Relaxed surfaces of VSnFe (F-43m)

Miller indices refer to the conventional cell with roughly a = 5.9 Å. A slab's termination, or an adsorbate's site, needn't be the most stable one. Unless it was free, the lattice is the bulk crystal's, which may come from another functional.

A (100) slab (8 Fe, 8 Sn and 8 V atoms, net moment 3.7 μB), relaxed in r2SCAN:
24
Lattice="5.9642 0 0 0 5.9642 0 0 0 26.4883" pbc="T T F"
Fe 1.491 4.473 7.421
Sn 3.164 0.182 8.673
Sn 5.782 2.8 8.673
V 2.822 3.143 8.93
V 0.161 5.804 8.93
Fe 1.491 1.491 10.23
Fe 4.473 4.473 10.23
V 2.983 0.001 11.703
V 5.963 2.981 11.703
Sn 2.974 2.99 11.796
Sn 0.008 5.957 11.796
Fe 4.473 1.491 13.222
Fe 1.491 4.473 13.267
Sn 2.99 0.008 14.693
Sn 5.957 2.974 14.693
V 2.981 2.983 14.786
V 0.001 5.963 14.786
Fe 1.491 1.491 16.259
Fe 4.473 4.473 16.259
V 3.143 0.161 17.558
V 5.804 2.822 17.558
Sn 2.8 3.164 17.816
Sn 0.182 5.782 17.816
Fe 4.473 1.491 19.068

A (100) slab (4 Fe, 4 Sn and 4 V atoms, net moment 2.3 μB), relaxed in r2SCAN with the first 6 atoms held:
12
Lattice="4.2173 0 0 0 4.2173 0 0 0 24.9973" pbc="T T F"
Sn 0 0 10.262
V 2.109 2.109 10.262
Fe 2.109 0 11.753
V 0 0 13.244
Sn 2.109 2.109 13.244
Fe 0 2.109 14.735
Sn 2.109 2.109 7.205
V 0 0 7.377
Fe 0 2.109 8.717
Sn 0 0 16.245
V 2.109 2.109 16.215
Fe 2.109 0 17.684

A (311) slab (6 Fe, 6 Sn and 6 V atoms, net moment 3.7 μB), relaxed in r2SCAN with the first 8 atoms held:
18
Lattice="4.2173 0 0 -2.1086 6.9936 0 0 0 24.9" pbc="T T F"
V 0 3.815 10.427
Fe 0 1.272 10.877
Sn 2.109 5.722 11.326
V 2.109 0.636 12.225
Fe 0 5.086 12.675
Sn 0 2.543 13.124
V 2.109 4.45 14.023
Fe 2.109 1.907 14.473
Fe 2.109 0.667 7.323
Sn 0 5.149 7.756
V 0 0.032 8.654
Fe 2.109 4.506 9.073
Sn 2.109 1.961 9.557
Sn 0 6.388 14.962
V 0 1.119 15.733
V 0 3.793 15.653
Fe 2.109 5.268 16.248
Sn 2.109 2.704 17.069

A (331) slab (16 Fe, 16 Sn and 16 V atoms, net moment 7 μB), relaxed in r2SCAN with the first 16 atoms held:
48
Lattice="4.2173 0 0 0 18.3828 0 0 0 25.5062" pbc="T T F"
Sn 0 3.87 11.385
Sn 2.109 13.061 11.385
Fe 2.109 2.419 11.727
Fe 0 11.61 11.727
V 0 0.968 12.069
V 2.109 10.159 12.069
Sn 2.109 7.256 12.753
Sn 0 16.448 12.753
Fe 0 5.805 13.095
Fe 2.109 14.996 13.095
V 2.109 4.354 13.437
V 0 13.545 13.437
Sn 2.109 1.451 14.121
Sn 0 10.643 14.121
Fe 0 0 14.463
Fe 2.109 9.191 14.463
Sn 0 2.762 7.377
Fe 2.109 1.329 7.692
Fe 0 11.968 8.042
V 0 18.369 8.121
Sn 0 15.605 8.157
Fe 2.109 13.632 8.537
Sn 2.109 6.182 8.847
Fe 0 4.767 8.996
V 2.109 3.296 9.332
V 2.109 11.338 9.288
V 0 13.414 9.741
Sn 0 9.664 9.816
Sn 2.109 0.391 10.106
Fe 2.109 8.291 10.342
Fe 0 17.223 10.284
V 2.109 15.848 10.564
V 0 6.852 10.658
V 2.109 17.126 14.64
V 0 7.752 14.815
Sn 0 4.852 15.454
Sn 2.109 13.931 15.616
V 0 15.624 15.55
Fe 0 12.565 15.781
V 0 2.047 15.924
Fe 2.109 3.354 15.942
V 2.109 11.102 16.047
Fe 2.109 16.313 16.796
Sn 2.109 8.368 16.945
Fe 0 6.851 17.166
Sn 0 17.953 17.161
V 2.109 5.385 17.343
Sn 2.109 1.759 18.072

A (110) slab (5 Fe, 5 Sn and 5 V atoms, net moment 1.5 μB), relaxed in r2SCAN:
15
Lattice="4.2173 0 0 0 5.9642 0 0 0 22.9946" pbc="T T F"
Sn 0 3.046 7.153
Fe 2.109 1.5 7.301
V 0 0.059 7.433
V 2.109 2.943 9.353
Fe 0 4.432 9.365
Sn 2.109 5.933 9.442
Fe 2.109 1.487 11.497
Sn 0 2.967 11.497
V 0 5.944 11.497
V 2.109 2.943 13.641
Fe 0 4.432 13.63
Sn 2.109 5.933 13.552
V 0 0.059 15.562
Fe 2.109 1.5 15.693
Sn 0 3.046 15.842

A (210) slab (16 Fe, 16 Sn and 16 V atoms, net moment 12.3 μB), relaxed in r2SCAN with the first 24 atoms held:
48
Lattice="5.9642 0 0 0 13.3363 0 0 0 25.8958" pbc="T T F"
Fe 4.473 3.334 10.614
Fe 1.491 10.002 10.614
V 0 1.334 11.281
Sn 2.982 1.334 11.281
Sn 0 8.002 11.281
V 2.982 8.002 11.281
Fe 1.491 6.001 11.948
Fe 4.473 12.669 11.948
Sn 0 4.001 12.615
V 2.982 4.001 12.615
V 0 10.669 12.615
Sn 2.982 10.669 12.615
Fe 1.491 2 13.281
Fe 4.473 8.669 13.281
Sn 0 0 13.948
V 2.982 0 13.948
V 0 6.668 13.948
Sn 2.982 6.668 13.948
Fe 4.473 4.668 14.615
Fe 1.491 11.336 14.615
V 0 2.667 15.282
Sn 2.982 2.667 15.282
Sn 0 9.335 15.282
V 2.982 9.335 15.282
Sn 2.912 0.124 7.07
Fe 4.369 11.497 8.026
Sn 2.901 9.377 8.485
Sn 0.12 2.942 8.571
V 3.039 2.666 8.652
V 5.87 9.388 8.779
V 4.565 0.732 9.117
Fe 1.526 0.794 9.174
Fe 4.359 7.35 9.296
Sn 2.847 5.267 9.884
V 3.009 11.997 9.905
Sn 0.12 12.029 9.99
V 5.83 5.377 10.057
Fe 4.466 0.614 15.968
Fe 1.576 7.339 16.033
Fe 4.381 7.349 16.165
V 2.888 5.276 16.48
V 0.228 12.229 16.547
Sn 3.221 11.717 16.656
Sn 5.934 5.313 16.768
Fe 1.367 3.172 17.343
V 2.6 1.008 17.543
Sn 5.69 1.25 18.217
Fe 1.444 12.511 18.577
